Relaxed structures from a DFT study of these cases:
- Si on Ga's site with added H near the interface of amorphous Al2O3 on amorphous InGa3Zn2O8
- Si on Ga's site near the interface of amorphous Al2O3 on amorphous InGa3Zn2O8

They can include metastable forms and reference structures, such as a clean host or a free molecule. Learned potentials proposed many of the starting structures, and made any amorphous part.

A periodic cell (Al52Ga29HIn10O158SiZn20, charge +2), relaxed in r2SCAN:
271
Lattice="11 0 0 0 11 0 0 0 25.3497" pbc="T T T"
Ga 8.366 3.867 0.205
O 7.848 9.383 0.242
O 0.283 9.903 0.286
In 2.527 3.902 0.417
Zn 7.495 0.327 0.701
Zn 3.599 0.699 0.686
O 5.639 7.188 0.773
Ga 9.579 9.104 0.913
Ga 5.555 5.225 0.962
Ga 3.433 7.326 1.004
O 5.79 3.195 1.212
O 8.937 5.429 1.162
O 3.694 5.46 1.173
In 10.963 6.19 1.23
O 1.512 7.719 1.205
O 9 2.79 1.594
O 0.384 1.003 1.74
O 2.987 2.311 1.703
Zn 10.949 2.887 1.658
O 3.282 10.137 1.758
Zn 1.442 9.683 1.899
O 6.266 0.39 2.222
O 8.98 10.554 2.159
O 9.851 7.805 2.312
O 0.751 4.488 2.351
Ga 6.025 2.136 2.65
Zn 8.292 6.429 2.726
O 6.008 5.497 2.819
O 3.922 7.82 2.782
Ga 10.311 0.403 3.108
Zn 8.691 3.718 3.195
O 7.256 7.998 3.152
Ga 5.614 7.284 3.305
Ga 2.794 2.044 3.483
Ga 3.845 9.922 3.469
In 7.285 10.017 3.458
O 0.366 9.848 3.61
O 4.626 2.606 3.897
Zn 4.711 4.644 3.903
O 0.902 6.752 3.921
O 7.271 2.535 3.968
Ga 10.658 8.103 3.955
Ga 1.209 4.853 4.097
O 2.853 0.386 4.185
O 10.018 1.808 4.302
O 8.783 5.256 4.257
Zn 2.756 7.162 4.282
O 5.413 9.804 4.419
O 1.718 2.979 4.619
O 3.066 5.246 4.72
O 2.937 8.925 5.021
O 8.514 10.703 5.024
Zn 1.576 10.335 5.133
Ga 8.312 1.566 5.195
O 5.178 7.224 5.173
Ga 5.466 2.567 5.583
O 9.968 8.058 5.634
O 5.9 4.367 5.672
Zn 10.739 2.916 5.822
O 0.488 4.747 5.86
Ga 4.597 8.839 5.93
In 7.869 4.952 6.114
O 6.649 1.306 6.188
O 8.786 2.901 6.496
In 2.431 3.948 6.539
Zn 4.833 5.924 6.492
Zn 10.689 6.396 6.563
In 9.068 9.597 6.729
O 4.04 2.517 6.781
O 0.619 10.306 6.768
O 4.489 10.455 6.941
Ga 6.25 10.886 7.271
O 7.034 9.25 7.36
O 0.95 2.545 7.482
O 9.092 5.832 7.463
O 1.257 7.118 7.481
Zn 1.475 0.705 7.702
O 3.619 5.151 7.826
O 4.146 8.063 7.795
O 6.227 6.095 7.862
Ga 0.82 8.798 7.893
O 8.938 0.311 8.088
Ga 4.419 1.944 8.477
In 8.005 2.192 8.461
O 10.053 8.874 8.512
Ga 3.766 9.806 8.555
O 6.058 1.091 8.734
Zn 2.74 6.709 8.705
O 3.098 0.737 8.84
In 6.083 7.926 8.858
Ga 5.383 4.864 9.01
O 7.054 3.953 9.062
O 2.012 9.468 9.113
Ga 0.351 2.752 9.249
Zn 8.702 5.058 9.158
O 9.624 3.233 9.544
O 4.468 3.31 9.707
O 0.267 0.904 9.784
Ga 9.604 10.95 9.814
O 1.58 3.99 9.907
Ga 9.377 7.961 9.945
O 5.145 9.669 9.869
O 4.757 6.303 10.232
O 7.617 7.593 10.172
Zn 1.979 0.088 10.374
O 9.81 6.224 10.392
O 1.849 6.903 10.543
Zn 6.252 0.232 10.578
O 8.168 0.978 10.561
Ga 3.07 3.419 10.872
H 3.955 9.543 10.933
O 9.83 9.485 11.018
In 0.509 5.37 11.174
O 2.487 1.771 11.52
O 3.118 9.737 11.481
In 9.121 2.548 11.686
Zn 7.922 6.265 11.701
Ga 2.167 8.138 11.85
Si 4.576 6.266 11.864
O 5.306 1.019 12.095
O 10.971 3.468 12.09
O 8.198 4.418 12.14
O 3.796 4.753 12.065
O 6.037 6.654 12.488
Zn 3.664 0.31 12.693
Ga 1.01 1.562 12.735
O 10.27 0.981 12.79
O 3.619 7.309 12.768
Ga 9.859 9.11 12.854
O 8.52 7.782 12.955
O 0.681 8.324 12.995
O 0.593 5.641 13.256
O 1.927 0.039 13.444
Ga 6.226 1.836 13.426
O 8.058 2.068 13.626
Ga 6.805 8.158 13.585
O 6.032 3.639 13.702
Zn 4.169 4.074 13.829
Al 7.853 4.078 13.84
O 6.597 9.96 13.75
Al 0.178 4.048 13.892
O 1.427 2.77 13.997
Al 0.701 7.043 14.27
O 9.73 9.976 14.456
Ga 9.463 0.897 14.58
O 9.54 4 14.602
O 7.524 5.602 14.785
Al 3.81 7.467 14.881
O 4.247 5.672 15.019
O 3.418 9.281 15.012
O 5.534 1.302 15.108
O 5.788 7.576 15.074
Al 2.022 10.443 15.093
O 2.148 6.776 15.162
Al 6.515 10.786 15.289
O 10.369 7.253 15.359
O 3.35 3.394 15.507
Al 5.919 5.747 15.642
Al 8.808 6.458 15.745
O 10.589 1.888 15.836
Al 1.53 2.479 15.786
O 0.876 4.291 15.775
Al 2.566 5.107 15.83
O 8.094 0.332 15.902
O 2.351 0.917 15.997
Al 9.991 8.969 15.991
O 0.734 9.619 16.012
O 8.295 8.184 16.067
Al 4.85 2.651 16.176
Al 9.833 3.518 16.382
O 5.877 4.087 16.485
O 5.786 9.761 16.494
Al 4.113 9.359 16.69
Al 6.65 8.191 16.758
O 9.037 5.144 16.936
O 4.059 7.63 16.929
O 8.16 2.826 16.955
O 6.728 6.358 17.183
Al 7.383 4.372 17.393
Al 8.045 1.164 17.479
O 2.648 5.292 17.569
O 2.972 10.178 17.619
O 4.399 1.911 17.661
O 1.647 2.561 17.723
Al 1.224 9.612 17.75
Al 2.774 1.004 17.903
Al 2.94 6.959 18.132
O 10.269 9.111 18.059
O 10.426 3.451 18.171
O 1.483 7.943 18.21
O 6.619 0.583 18.328
Al 1.304 4.317 18.355
O 9.468 0.797 18.462
Al 0.026 1.788 18.524
O 6.949 8.522 18.473
O 1.008 0.206 18.553
O 0.226 5.709 18.578
Al 7.348 6.815 18.948
Al 10.852 7.416 18.947
Al 9.568 5.043 18.953
O 7.611 4.762 19.097
O 9.098 6.852 19.059
Al 5.224 1.534 19.221
Al 9.556 10.233 19.335
Al 6.472 10.041 19.405
O 4.812 9.334 19.634
O 3.48 0.917 19.665
O 3.562 6.778 19.748
O 6.052 2.892 20.133
O 2.004 4.226 20.058
O 6.056 6.425 20.097
O 0.588 1.893 20.227
O 8.067 10.082 20.227
Al 1.105 0.143 20.463
Al 6.231 4.683 20.541
O 5.799 0.441 20.627
Al 5.004 7.82 20.631
O 2.207 9.724 20.581
O 9.885 4.69 20.674
O 0.279 7.488 20.666
O 10.557 10.311 20.749
Al 3.885 10.456 20.678
Al 3.044 5.489 20.817
Al 1.413 3.019 21.244
O 4.469 4.601 21.401
Al 6.662 1.794 21.491
Al 0.14 5.819 21.54
Al 1.822 8.142 21.53
O 6.352 8.588 21.588
O 1.898 6.244 21.916
O 3.691 8.174 21.879
Al 7.709 9.571 21.894
O 8.342 2.336 21.965
O 7.278 4.873 22.037
Al 8.957 4.192 22.136
O 1.111 0.4 22.261
O 2.788 2.435 22.25
O 0.527 3.982 22.388
O 4.012 10.912 22.49
Al 10.728 10.175 22.578
Al 4.222 3.385 22.668
O 9.199 9.057 22.717
O 5.71 2.444 22.85
O 9.881 6.026 22.776
O 7.199 0.102 22.851
Al 2.581 0.812 23.042
O 0.915 8.825 23.035
Al 8.544 1.363 23.463
Al 6.664 5.764 23.451
O 5.09 6.388 23.476
Al 9.334 7.47 23.545
Al 4.291 7.905 23.488
Al 5.469 10.798 23.537
O 10.047 0.479 23.871
O 9.338 3.746 23.93
O 7.666 7.112 24.049
Al 0.102 3.979 24.06
O 5.464 9.134 24.148
O 4.11 3.479 24.431
O 2.964 8.017 24.65
O 2.171 0.552 24.701
Al 5.767 2.599 24.77
O 6.701 4.569 24.827
Al 1.134 8.392 24.782
O 5.199 0.856 24.928
O 7.592 1.926 24.866
O 0.975 5.174 25.006
O 10.342 7.709 24.993
O 0.586 2.608 25.073
Al 6.654 8.188 25.073
Al 0.458 0.758 25.217

A periodic cell (Al52Ga29HIn10O158SiZn20, charge +2), relaxed in r2SCAN:
271
Lattice="11 0 0 0 11 0 0 0 25.3497" pbc="T T T"
Ga 8.371 3.865 0.203
O 7.859 9.38 0.234
O 0.287 9.895 0.285
In 2.527 3.891 0.425
Zn 7.527 0.333 0.708
Zn 3.609 0.681 0.685
O 5.638 7.175 0.758
Ga 9.583 9.092 0.912
Ga 5.556 5.217 0.963
Ga 3.434 7.315 1.006
O 5.796 3.188 1.212
O 3.695 5.449 1.174
O 8.941 5.423 1.155
In 10.966 6.181 1.227
O 1.513 7.709 1.202
O 8.994 2.777 1.591
O 0.383 0.993 1.744
O 2.991 2.292 1.699
Zn 10.94 2.876 1.657
O 3.275 10.127 1.761
Zn 1.437 9.665 1.908
O 6.263 0.375 2.204
O 8.977 10.546 2.154
O 0.758 4.473 2.331
O 9.845 7.793 2.306
Ga 6.008 2.115 2.646
Zn 8.289 6.407 2.726
O 6.001 5.485 2.819
O 3.922 7.806 2.78
Ga 10.309 0.386 3.11
O 7.251 7.982 3.14
Zn 8.675 3.679 3.205
Ga 5.611 7.269 3.315
In 7.271 10.001 3.447
Ga 2.777 2.018 3.476
Ga 3.829 9.906 3.474
O 0.352 9.827 3.615
O 4.61 2.582 3.891
Zn 4.7 4.622 3.893
O 0.893 6.738 3.895
O 7.25 2.5 3.972
Ga 10.642 8.081 3.959
Ga 1.198 4.841 4.082
O 2.822 0.364 4.188
O 9.989 1.789 4.296
O 8.763 5.225 4.252
Zn 2.745 7.144 4.271
O 5.403 9.79 4.414
O 1.696 2.964 4.596
O 3.052 5.228 4.7
O 2.928 8.904 5.015
O 8.493 10.673 5.021
Ga 8.289 1.532 5.204
O 5.176 7.21 5.174
Zn 1.561 10.303 5.152
Ga 5.446 2.54 5.58
O 9.929 8.007 5.627
O 5.878 4.343 5.667
Zn 10.704 2.907 5.799
O 0.462 4.731 5.837
Ga 4.589 8.822 5.933
In 7.846 4.921 6.11
O 6.628 1.285 6.203
O 8.76 2.875 6.494
In 2.4 3.91 6.514
Zn 4.808 5.907 6.48
Zn 10.648 6.353 6.588
In 9.021 9.544 6.721
O 4.01 2.483 6.761
O 0.564 10.244 6.767
O 4.464 10.44 6.935
O 6.982 9.208 7.345
Ga 6.226 10.86 7.285
O 0.899 2.517 7.445
O 9.052 5.78 7.483
O 1.218 7.075 7.498
Zn 1.373 0.666 7.709
O 3.581 5.114 7.785
O 4.102 8.046 7.776
O 6.18 6.078 7.876
Ga 0.757 8.746 7.918
O 8.85 0.275 8.072
Ga 4.359 1.899 8.458
In 7.943 2.176 8.455
O 9.977 8.825 8.512
Ga 3.71 9.784 8.536
O 6.006 1.065 8.742
Zn 2.709 6.662 8.721
O 3.03 0.698 8.81
In 6.025 7.906 8.864
Ga 5.298 4.823 8.977
O 6.973 3.922 9.053
O 1.959 9.427 9.121
Ga 0.269 2.745 9.195
Zn 8.602 5.053 9.201
O 9.551 3.207 9.546
O 0.207 0.882 9.71
O 4.376 3.268 9.684
Ga 9.547 10.93 9.786
O 1.476 3.982 9.868
O 5.083 9.653 9.86
Ga 9.295 7.934 9.973
O 4.551 6.249 10.15
O 7.528 7.598 10.226
Zn 1.908 0.057 10.35
O 9.732 6.205 10.391
O 1.736 6.885 10.542
Zn 6.203 0.212 10.578
O 8.128 0.95 10.567
Ga 2.949 3.37 10.82
H 3.9 9.521 10.922
O 9.832 9.479 10.992
In 0.415 5.351 11.191
O 2.414 1.717 11.478
O 3.064 9.716 11.476
In 9.097 2.524 11.688
Si 4.458 6.109 11.784
Zn 7.72 6.297 11.821
Ga 2.101 8.124 11.813
O 3.568 4.674 12.046
O 5.291 0.971 12.13
O 10.962 3.44 12.11
O 8.241 4.41 12.153
O 5.885 6.142 12.445
Zn 3.617 0.314 12.651
Ga 0.98 1.57 12.739
O 3.591 7.272 12.681
O 10.262 0.931 12.782
Ga 9.915 9.182 12.826
O 8.515 7.881 12.965
O 0.667 8.343 13.026
O 0.485 5.671 13.286
O 1.909 0.045 13.447
Ga 6.253 1.707 13.488
O 8.079 2.025 13.664
O 6.054 3.539 13.717
Al 7.853 4.047 13.833
Zn 4.231 4.061 13.767
Al 0.164 4.052 13.909
O 6.721 10.237 13.942
O 1.414 2.771 14.002
Ga 7.229 8.515 14.1
Al 0.648 7.061 14.318
O 9.69 9.987 14.465
Ga 9.461 0.915 14.607
O 9.534 3.95 14.624
Al 3.83 7.464 14.562
O 7.552 5.602 14.754
O 4.252 5.701 14.947
O 5.77 7.622 14.973
O 3.4 9.234 14.975
O 2.173 6.819 15.11
Al 2.031 10.461 15.086
O 5.558 1.372 15.225
O 10.313 7.302 15.44
O 3.356 3.435 15.491
Al 5.931 5.773 15.538
Al 6.547 10.934 15.534
Al 1.564 2.509 15.783
O 0.903 4.324 15.774
Al 2.597 5.152 15.797
Al 8.74 6.478 15.807
O 10.61 1.888 15.871
O 8.124 8.257 15.919
O 8.188 0.344 16.045
O 2.382 0.939 15.988
Al 9.98 9.036 16.014
O 0.731 9.654 15.998
Al 4.844 2.727 16.201
Al 9.833 3.514 16.394
O 5.871 4.158 16.471
O 5.742 9.787 16.539
Al 4.082 9.327 16.633
Al 6.425 8.146 16.833
O 9.058 5.146 16.941
O 8.148 2.857 16.994
O 6.815 6.367 17.116
O 4.303 7.665 17.104
Al 7.376 4.415 17.384
O 2.699 5.338 17.545
Al 8.092 1.222 17.578
O 2.98 10.181 17.576
O 4.405 1.975 17.688
O 1.676 2.581 17.722
Al 1.243 9.63 17.728
Al 2.803 1.016 17.891
O 10.262 9.13 18.02
Al 3.027 6.988 18.149
O 10.442 3.457 18.171
O 1.531 7.956 18.167
O 6.625 0.597 18.322
Al 1.358 4.343 18.33
O 1.029 0.214 18.544
O 9.498 0.835 18.547
Al 0.064 1.807 18.527
O 0.261 5.713 18.549
O 6.969 8.517 18.475
Al 9.602 5.046 18.928
Al 10.903 7.413 18.917
Al 7.39 6.822 18.962
O 9.141 6.87 19.018
O 7.62 4.807 19.089
Al 5.233 1.553 19.229
Al 9.572 10.237 19.345
Al 6.483 10.049 19.403
O 3.502 0.906 19.654
O 4.839 9.34 19.664
O 3.567 6.793 19.787
O 6.078 2.91 20.128
O 2.023 4.242 20.051
O 6.068 6.439 20.085
O 0.625 1.895 20.227
O 8.079 10.074 20.224
Al 1.124 0.143 20.461
Al 6.243 4.699 20.541
O 5.827 0.461 20.626
O 0.318 7.488 20.637
O 2.223 9.723 20.573
O 9.898 4.708 20.656
Al 5.024 7.827 20.655
O 10.582 10.296 20.747
Al 3.896 10.456 20.685
Al 3.054 5.495 20.836
Al 1.431 3.032 21.239
O 4.482 4.603 21.401
Al 6.68 1.814 21.492
Al 0.152 5.829 21.53
Al 1.844 8.144 21.53
O 6.376 8.575 21.614
O 1.905 6.246 21.933
O 3.704 8.191 21.895
Al 7.724 9.574 21.9
O 8.361 2.343 21.965
O 7.293 4.883 22.032
Al 8.979 4.211 22.132
O 2.799 2.444 22.25
O 1.128 0.395 22.258
O 0.523 3.982 22.379
O 4.028 10.924 22.487
Al 10.746 10.172 22.579
Al 4.234 3.392 22.674
O 9.215 9.057 22.714
O 5.724 2.456 22.849
O 9.882 6.036 22.753
O 7.213 0.101 22.855
Al 2.593 0.818 23.044
O 0.928 8.82 23.032
Al 8.557 1.362 23.46
Al 6.673 5.763 23.453
O 5.097 6.385 23.457
Al 9.339 7.47 23.543
Al 4.301 7.903 23.501
Al 5.482 10.798 23.538
O 10.06 0.477 23.866
O 9.347 3.76 23.929
Al 0.112 3.97 24.058
O 7.674 7.109 24.054
O 5.47 9.136 24.157
O 4.115 3.479 24.434
O 2.178 0.546 24.699
O 2.97 8.009 24.654
Al 5.774 2.6 24.771
O 6.703 4.563 24.824
Al 1.141 8.384 24.782
O 5.2 0.86 24.92
O 7.602 1.925 24.862
O 0.983 5.168 24.999
O 10.351 7.7 24.987
O 0.589 2.598 25.073
Al 6.662 8.186 25.077
Al 0.467 0.749 25.22

A periodic cell (Al52Ga29HIn10O158SiZn20), relaxed in r2SCAN:
271
Lattice="11 0 0 0 11 0 0 0 25.3497" pbc="T T T"
Ga 8.392 3.826 0.159
O 7.841 9.352 0.252
O 0.318 9.87 0.265
In 2.564 3.88 0.428
Zn 7.491 0.329 0.688
Zn 3.642 0.623 0.707
O 5.654 7.145 0.772
Ga 9.597 9.077 0.88
Ga 5.576 5.218 1.066
O 8.951 5.392 1.09
Ga 3.472 7.307 1.077
O 5.805 3.202 1.242
O 3.711 5.434 1.196
In 10.974 6.16 1.198
O 1.529 7.683 1.216
O 9.085 2.712 1.483
Zn 0.027 2.837 1.607
O 0.427 0.952 1.726
O 3.036 2.261 1.699
O 3.341 10.021 1.75
Zn 1.475 9.648 1.885
O 8.998 10.524 2.099
O 6.297 0.403 2.251
O 0.763 4.461 2.3
O 9.848 7.769 2.272
Zn 8.262 6.355 2.636
Ga 6.026 2.151 2.694
O 5.985 5.503 2.946
O 3.941 7.728 2.9
Ga 10.318 0.345 3.08
Zn 8.854 3.533 3.139
O 7.298 7.889 3.247
In 7.299 9.935 3.385
Ga 2.833 2.001 3.483
Ga 3.86 9.761 3.491
Ga 5.628 7.284 3.608
O 0.389 9.801 3.57
O 0.927 6.738 3.91
Ga 10.662 8.058 3.916
O 4.641 2.592 3.958
O 7.312 2.571 3.957
O 2.943 0.316 4.136
Zn 4.726 4.64 4.074
Ga 1.174 4.83 4.054
O 8.904 5.156 4.085
O 9.945 1.792 4.198
O 5.462 9.526 4.361
O 1.664 2.909 4.543
Zn 2.756 7.112 4.487
O 2.995 5.176 4.691
O 8.576 10.639 4.894
O 3.003 8.891 5.145
Zn 1.635 10.323 5.09
Ga 8.228 1.458 5.167
O 5.169 7.07 5.452
O 9.918 7.978 5.572
Ga 5.404 2.45 5.686
Zn 10.814 2.729 5.692
O 5.932 4.267 5.845
O 0.347 4.67 5.767
In 7.975 4.739 5.853
O 6.579 1.117 6.093
Ga 4.727 8.821 6.093
O 8.768 2.776 6.452
In 2.31 3.966 6.526
Zn 10.568 6.304 6.552
In 8.912 9.468 6.609
O 0.465 10.396 6.558
O 3.936 2.551 6.788
Zn 4.933 5.736 6.89
O 4.548 10.472 6.996
O 6.879 9.055 7.084
O 0.944 2.419 7.326
O 8.857 5.793 7.346
O 1.11 7.15 7.377
Ga 0.718 8.867 7.622
Ga 6.327 10.848 7.564
Zn 1.556 0.584 7.671
O 3.301 5.238 7.744
O 8.452 0.138 8.007
O 4.207 8.093 8.004
In 7.999 2.276 8.414
O 10.006 8.986 8.433
Ga 4.34 2.088 8.508
O 5.946 5.91 8.553
Zn 2.643 6.831 8.602
O 6.057 1.442 8.663
O 1.956 9.636 8.717
Ga 3.837 9.885 8.68
In 6.258 7.955 8.845
O 3.14 0.79 8.915
Ga 0.286 2.691 9.068
Zn 8.715 5.291 9.202
O 9.625 3.328 9.283
O 5.66 9.973 9.442
O 0.114 0.836 9.475
Ga 9.492 10.883 9.646
O 1.485 3.875 9.744
O 7.285 3.872 9.779
O 4.364 3.334 9.867
Ga 5.648 4.708 9.899
O 7.916 7.402 9.983
Ga 9.681 7.965 9.963
O 10.195 6.235 10.236
Zn 1.734 10.987 10.268
O 8.211 1.065 10.439
O 2.026 7.021 10.514
H 4.646 7.865 10.524
Zn 6.293 0.464 10.571
Ga 2.816 3.217 10.884
O 9.956 9.556 10.946
In 0.869 5.372 11.18
O 2.997 9.812 11.168
O 2.181 1.579 11.436
In 8.78 2.93 11.366
O 5.065 5.583 11.434
Si 4.938 7.158 11.787
Ga 2.231 8.302 11.817
Zn 8.126 6.659 11.895
O 5.195 1.124 12.017
O 10.761 3.211 11.994
O 2.657 4.423 12.207
O 8.312 4.823 12.238
O 6.352 7.631 12.346
Zn 3.546 0.236 12.424
Ga 0.855 1.487 12.78
O 3.74 7.548 12.858
Ga 10.083 9.539 12.913
O 10.227 0.575 12.98
O 0.74 8.371 12.985
O 8.777 8.135 13.054
Zn 4.234 4.632 13.222
O 0.277 5.616 13.209
Ga 6.101 1.99 13.346
O 7.917 2.325 13.271
O 1.92 0.036 13.476
O 5.921 3.822 13.619
Al 10.891 3.956 13.631
Al 7.797 4.162 13.797
Ga 7.097 8.56 13.785
O 6.729 10.311 13.824
O 1.071 2.729 14.095
Al 0.63 7.02 14.183
O 9.464 3.922 14.662
O 9.81 9.938 14.75
Ga 9.631 0.785 14.839
O 7.552 5.681 14.781
Al 3.804 7.531 14.817
O 4.305 5.759 14.909
O 2.139 6.731 14.998
O 3.468 9.337 15.017
O 5.52 1.5 15.082
O 5.897 7.706 15.076
Al 2.072 10.473 15.113
Al 6.503 0.04 15.369
O 10.444 7.209 15.446
O 3.225 3.46 15.5
Al 5.94 5.847 15.608
Al 1.545 2.542 15.829
Al 2.57 5.122 15.772
Al 8.844 6.482 15.762
O 8.094 0.533 15.942
O 2.362 0.954 16.019
O 10.598 1.857 16.077
Al 4.768 2.822 16.104
O 0.842 4.286 16.12
O 8.352 8.195 16.107
Al 10.127 8.89 16.14
O 0.879 9.571 16.093
Al 9.895 3.579 16.436
O 5.874 4.19 16.449
O 5.839 9.867 16.495
Al 6.694 8.261 16.747
Al 4.174 9.41 16.661
O 4.078 7.68 16.893
O 9.049 5.194 16.969
O 8.167 2.917 17.059
O 6.733 6.415 17.2
Al 7.367 4.454 17.392
O 2.713 5.367 17.522
Al 8.086 1.268 17.557
O 4.446 2.008 17.621
O 3.086 10.237 17.656
O 1.681 2.544 17.792
Al 1.368 9.639 17.802
Al 2.836 1.071 17.891
Al 3.003 6.993 18.125
O 10.296 9.097 18.088
O 10.431 3.478 18.244
Al 1.282 4.369 18.173
O 6.648 0.631 18.344
O 1.55 7.977 18.287
O 9.486 0.807 18.523
Al 0.065 1.803 18.509
O 6.973 8.581 18.47
O 1.035 0.195 18.589
O 0.235 5.761 18.568
Al 9.587 5.074 18.956
Al 7.367 6.865 18.95
Al 10.884 7.444 18.976
O 7.603 4.83 19.108
O 9.114 6.892 19.106
Al 5.259 1.601 19.184
Al 6.501 10.094 19.406
Al 9.579 10.232 19.354
O 3.55 0.975 19.646
O 3.619 6.811 19.748
O 4.863 9.366 19.685
O 2.011 4.266 19.984
O 6.083 2.941 20.121
O 6.098 6.487 20.135
O 0.598 1.883 20.247
O 8.085 10.079 20.252
Al 1.105 0.15 20.484
Al 6.262 4.732 20.532
O 5.837 0.49 20.63
O 2.254 9.764 20.597
O 9.897 4.71 20.678
O 0.302 7.508 20.696
Al 5.03 7.854 20.676
Al 3.928 10.522 20.672
Al 3.06 5.495 20.763
O 10.576 10.289 20.775
Al 1.454 3.057 21.17
O 4.483 4.613 21.38
Al 6.672 1.85 21.473
Al 0.176 5.816 21.534
Al 1.861 8.15 21.532
O 6.356 8.606 21.678
O 1.936 6.246 21.893
O 3.704 8.18 21.911
Al 7.732 9.571 21.918
O 8.357 2.33 21.955
O 7.298 4.871 22.047
Al 8.98 4.199 22.127
O 2.805 2.438 22.217
O 1.125 0.382 22.293
O 0.582 3.995 22.356
O 4.05 10.939 22.492
Al 4.231 3.397 22.649
Al 10.755 10.149 22.595
O 9.223 9.036 22.733
O 5.726 2.466 22.845
O 9.912 6.006 22.783
O 7.231 0.079 22.893
Al 2.604 0.824 23.041
O 0.954 8.808 23.046
Al 8.56 1.354 23.454
Al 6.673 5.738 23.472
O 5.108 6.375 23.465
Al 9.348 7.444 23.542
Al 4.301 7.885 23.513
Al 5.497 10.781 23.545
O 10.057 0.458 23.881
O 9.386 3.706 23.895
Al 0.152 3.945 24.025
O 7.683 7.085 24.061
O 5.453 9.127 24.192
O 4.114 3.459 24.418
O 2.223 0.517 24.704
O 2.992 7.974 24.689
O 7.598 1.932 24.848
Al 5.778 2.617 24.77
O 6.705 4.536 24.835
Al 1.175 8.356 24.786
O 5.239 0.851 24.94
O 0.647 2.568 25.03
O 1.005 5.14 24.988
O 10.367 7.684 24.979
Al 6.654 8.156 25.075
Al 0.499 0.719 25.198
